Relaxed crystal structures

Cu2InGaSe4 (I-4), relaxed in HSEsol:
{"group": "I-4", "cell": {"a": 5.663, "c": 11.305}, "sites": [["Cu", "2a", 0, 0, 0], ["Cu", "2c", 0, 0.5, 0.25], ["In", "2b", 0, 0, 0.5], ["Ga", "2d", 0, 0.5, 0.75], ["Se", "8g", 0.236, 0.2371, 0.8692]]}

Ca2YInS4 (Cmmm), relaxed in HSEsol:
{"group": "Cmmm", "cell": {"a": 11.525, "b": 8.307, "c": 3.977}, "sites": [["Y", "2a", 0, 0, 0], ["In", "2b", 0.5, 0, 0], ["Ca", "4f", 0.25, 0.25, 0.5], ["S", "4g", 0.2362, 0, 0], ["S", "4j", 0, 0.2221, 0.5]]}

Ca2YInS4 (C2/m), relaxed in HSEsol:
{"group": "C2/m", "cell": {"a": 13.131, "b": 3.982, "c": 7.342, "beta": 103.71}, "sites": [["In", "2a", 0, 0, 0], ["Y", "2d", 0, 0.5, 0.5], ["Ca", "4i", 0.7377, 0, 0.2385], ["S", "4i", 0.1217, 0, 0.4017], ["S", "4i", 0.3645, 0, 0.1561]]}

NaY2InS4 (P2/m), relaxed in HSEsol:
{"group": "P2/m", "cell": {"a": 6.844, "b": 3.947, "c": 7.424, "beta": 108}, "sites": [["In", "1a", 0, 0, 0], ["Na", "1e", 0.5, 0.5, 0], ["Y", "1g", 0.5, 0, 0.5], ["Y", "1f", 0, 0.5, 0.5], ["S", "2m", 0.7596, 0, 0.2857], ["S", "2n", 0.2647, 0.5, 0.2903]]}

KY2InS4 (C2/m), relaxed in HSEsol:
{"group": "C2/m", "cell": {"a": 14.82, "b": 3.971, "c": 6.878, "beta": 98.97}, "sites": [["In", "2a", 0, 0, 0], ["K", "2d", 0, 0.5, 0.5], ["Y", "4i", 0.7491, 0, 0.2493], ["S", "4i", 0.1484, 0, 0.3818], ["S", "4i", 0.3513, 0, 0.1165]]}

KSc2InS4 (P2/m), relaxed in HSEsol:
{"group": "P2/m", "cell": {"a": 6.502, "b": 3.748, "c": 7.569, "beta": 106.36}, "sites": [["In", "1a", 0, 0, 0], ["K", "1e", 0.5, 0.5, 0], ["Sc", "1g", 0.5, 0, 0.5], ["Sc", "1f", 0, 0.5, 0.5], ["S", "2m", 0.771, 0, 0.3065], ["S", "2n", 0.2685, 0.5, 0.3064]]}

NaCa2InS4 (Cmmm), relaxed in HSEsol:
{"group": "Cmmm", "cell": {"a": 11.161, "b": 7.963, "c": 3.885}, "sites": [["In", "2a", 0, 0, 0], ["Na", "2b", 0.5, 0, 0], ["Ca", "4f", 0.25, 0.25, 0.5], ["S", "4g", 0.2396, 0, 0], ["S", "4j", 0, 0.2253, 0.5]]}

NaSc2InSe4 (C2/m), relaxed in HSEsol:
{"group": "C2/m", "cell": {"a": 14.665, "b": 3.881, "c": 6.736, "beta": 98.52}, "sites": [["In", "2a", 0, 0, 0], ["Na", "2d", 0, 0.5, 0.5], ["Sc", "4i", 0.7453, 0, 0.2487], ["Se", "4i", 0.1433, 0, 0.3893], ["Se", "4i", 0.3511, 0, 0.1225]]}

Sr2YInTe4 (C2/m), relaxed in r2SCAN:
{"group": "C2/m", "cell": {"a": 15.156, "b": 4.6, "c": 8.366, "beta": 102.97}, "sites": [["In", "2a", 0, 0, 0], ["Y", "2d", 0, 0.5, 0.5], ["Sr", "4i", 0.7383, 0, 0.2391], ["Te", "4i", 0.1161, 0, 0.3946], ["Te", "4i", 0.3754, 0, 0.1527]]}

KSc2InTe4 (C2/m), relaxed in HSEsol:
{"group": "C2/m", "cell": {"a": 16.166, "b": 4.209, "c": 7.266, "beta": 98.51}, "sites": [["In", "2a", 0, 0, 0], ["K", "2d", 0, 0.5, 0.5], ["Sc", "4i", 0.75, 0, 0.2486], ["Te", "4i", 0.1492, 0, 0.3792], ["Te", "4i", 0.3528, 0, 0.1133]]}

NaY2InTe4 (C2/m), relaxed in HSEsol:
{"group": "C2/m", "cell": {"a": 15.706, "b": 4.351, "c": 7.551, "beta": 99.06}, "sites": [["In", "2a", 0, 0, 0], ["Na", "2d", 0, 0.5, 0.5], ["Y", "4i", 0.7465, 0, 0.2492], ["Te", "4i", 0.1354, 0, 0.3836], ["Te", "4i", 0.3611, 0, 0.1238]]}

KLu2InTe4 (C2/m), relaxed in HSEsol:
{"group": "C2/m", "cell": {"a": 16.296, "b": 4.334, "c": 7.487, "beta": 98.72}, "sites": [["In", "2a", 0, 0, 0], ["K", "2d", 0, 0.5, 0.5], ["Lu", "4i", 0.7501, 0, 0.2491], ["Te", "4i", 0.1454, 0, 0.3784], ["Te", "4i", 0.3562, 0, 0.115]]}

KSc2InTe4 (R-3m), relaxed in HSEsol:
{"group": "R-3m", "cell": {"a": 4.208, "c": 47.87}, "sites": [["In", "3a", 0, 0, 0], ["K", "3b", 0, 0, 0.5], ["Sc", "6c", 0, 0, 0.7487], ["Te", "6c", 0, 0, 0.381], ["Te", "6c", 0, 0, 0.1157]]}

KSc2InTe4 (P2/m), relaxed in HSEsol:
{"group": "P2/m", "cell": {"a": 7.264, "b": 4.212, "c": 8.359, "beta": 106.93}, "sites": [["In", "1a", 0, 0, 0], ["K", "1e", 0.5, 0.5, 0], ["Sc", "1g", 0.5, 0, 0.5], ["Sc", "1f", 0, 0.5, 0.5], ["Te", "2m", 0.7683, 0, 0.2976], ["Te", "2n", 0.2625, 0.5, 0.2953]]}
